Relaxed crystal structures

NaAgMnI4 (I-4), relaxed in r2SCAN:
{"group": "I-4", "cell": {"a": 6.778, "c": 12.236}, "sites": [["Na", "2a", 0, 0, 0], ["Ag", "2c", 0, 0.5, 0.25], ["Mn", "2b", 0, 0, 0.5], ["I", "8g", 0.2203, 0.2335, 0.6321]]}

NaMn(CN)3 (R-3), relaxed in r2SCAN:
{"group": "R-3", "cell": {"a": 6.791, "c": 17.342}, "sites": [["Mn", "3a", 0, 0, 0], ["Mn", "3b", 0, 0, 0.5], ["Na", "6c", 0, 0, 0.2938], ["C", "18f", 0.2203, 0.2547, 0.0595], ["N", "18f", 0.3594, 0.4193, 0.0907]]}

KNaMnI4 (I-4), relaxed in r2SCAN:
{"group": "I-4", "cell": {"a": 8.165, "c": 10.707}, "sites": [["Mn", "2a", 0, 0, 0], ["Na", "2c", 0, 0.5, 0.25], ["K", "2d", 0, 0.5, 0.75], ["I", "8g", 0.1886, 0.2275, 0.1166]]}

NaZnMnI5 (R3), relaxed in r2SCAN:
{"group": "R3", "cell": {"a": 7.857, "c": 22.383}, "sites": [["Mn", "3a", 0, 0, 0.0396], ["I", "3a", 0, 0, 0.1549], ["Na", "3a", 0, 0, 0.2891], ["Zn", "3a", 0, 0, 0.7109], ["I", "3a", 0, 0, 0.8208], ["I", "9b", 0.3415, 0.2801, -0.0147]]}

Na2MnI4 (I-42m), relaxed in r2SCAN:
{"group": "I-42m", "cell": {"a": 7.426, "c": 11.684}, "sites": [["Mn", "2a", 0, 0, 0], ["Na", "4d", 0, 0.5, 0.25], ["I", "8i", 0.2243, 0.2243, 0.1153]]}

K2Na3Mn2I9 (R3), relaxed in r2SCAN:
{"group": "R3", "cell": {"a": 8.851, "c": 32.206}, "sites": [["Mn", "3a", 0, 0, 0.0265], ["Mn", "3a", 0, 0, 0.5356], ["K", "3a", 0, 0, 0.2865], ["K", "3a", 0, 0, 0.906], ["Na", "9b", 0.3546, 0.3376, 0.0951], ["I", "3a", 0, 0, 0.1115], ["I", "3a", 0, 0, 0.4468], ["I", "3a", 0, 0, 0.7956], ["I", "9b", 0.2973, 0.278, -0.0005], ["I", "9b", 0.0706, 0.3464, 0.2199]]}

NaTlMnI4 (I-4), relaxed in r2SCAN:
{"group": "I-4", "cell": {"a": 8.16, "c": 10.085}, "sites": [["Mn", "2a", 0, 0, 0], ["Na", "2c", 0, 0.5, 0.25], ["Tl", "2d", 0, 0.5, 0.75], ["I", "8g", 0.1968, 0.2342, 0.1085]]}

TlI (F-43m), no spin, relaxed in r2SCAN:
{"group": "F-43m", "cell": {"a": 7.887}, "sites": [["Tl", "4a", 0, 0, 0], ["I", "4c", 0.25, 0.25, 0.25]]}

Na2MnKrI4 (I-42m), relaxed in r2SCAN:
{"group": "I-42m", "cell": {"a": 8.185, "c": 10.43}, "sites": [["Mn", "2a", 0, 0, 0], ["Kr", "2b", 0, 0, 0.5], ["Na", "4d", 0, 0.5, 0.25], ["I", "8i", 0.1915, 0.1915, 0.1489]]}

KNaMnI4 (P-4), relaxed in r2SCAN:
{"group": "P-4", "cell": {"a": 7.947, "c": 9.843}, "sites": [["K", "2g", 0, 0.5, 0.1167], ["Na", "2g", 0, 0.5, 0.6056], ["Mn", "1a", 0, 0, 0], ["Mn", "1d", 0.5, 0.5, 0.5], ["I", "4h", 0.1454, 0.2473, 0.8495], ["I", "4h", 0.3237, 0.7492, 0.6245]]}

K3Na2Mn2I9 (R3), relaxed in r2SCAN:
{"group": "R3", "cell": {"a": 8.687, "c": 36.159}, "sites": [["Mn", "3a", 0, 0, 0.029], ["Mn", "3a", 0, 0, 0.5376], ["Na", "3a", 0, 0, 0.6267], ["Na", "3a", 0, 0, 0.8798], ["K", "9b", 0.3814, 0.3779, 0.0739], ["I", "3a", 0, 0, 0.1039], ["I", "3a", 0, 0, 0.4625], ["I", "3a", 0, 0, 0.7951], ["I", "9b", 0.3127, 0.0205, 0.0104], ["I", "9b", 0.0434, 0.6544, 0.2353]]}
